Relaxed surfaces of Ca2Zr3O8 (C2/m)

Miller indices refer to the conventional cell with roughly a = 10.9 Å, b = 6.5 Å, c = 5.6 Å, beta = 112.7°. A slab's termination, or an adsorbate's site, needn't be the most stable one. Unless it was free, the lattice is the bulk crystal's, which may come from another functional.

A (100) slab with H2O added as an adsorbate (Ca4H2O17Zr6), relaxed in r2SCAN with the first 16 atoms held:
29
Lattice="5.4217 0 0 0 6.5136 0 0 0 24.9253" pbc="T T F"
Ca 0.615 0 6.705
O 2.698 0 7.348
O 5.161 1.786 7.488
O 2.46 3.257 7.543
O 5.161 4.727 7.488
Zr 3.397 1.571 8.532
Zr 3.397 4.942 8.532
Zr 0.688 3.257 8.605
O 4.157 0 9.623
O 4.247 3.257 9.639
O 1.703 1.802 9.745
O 1.703 4.712 9.745
Ca 0.727 0 10.907
Ca 2.651 3.257 11.518
O 1.675 1.455 12.68
O 1.675 5.059 12.68
O 4.555 0.001 12.788
O 4.688 3.249 12.771
Zr 2.686 0 13.838
Zr 5.402 1.682 13.889
Zr 5.395 4.829 13.859
O 3.631 1.493 14.918
O 3.626 5.012 14.901
O 0.908 6.507 14.886
O 0.66 3.264 15.124
Ca 2.786 3.248 15.862
H 5.269 3.459 16.538
O 4.691 3.639 17.341
H 4.744 4.598 17.43
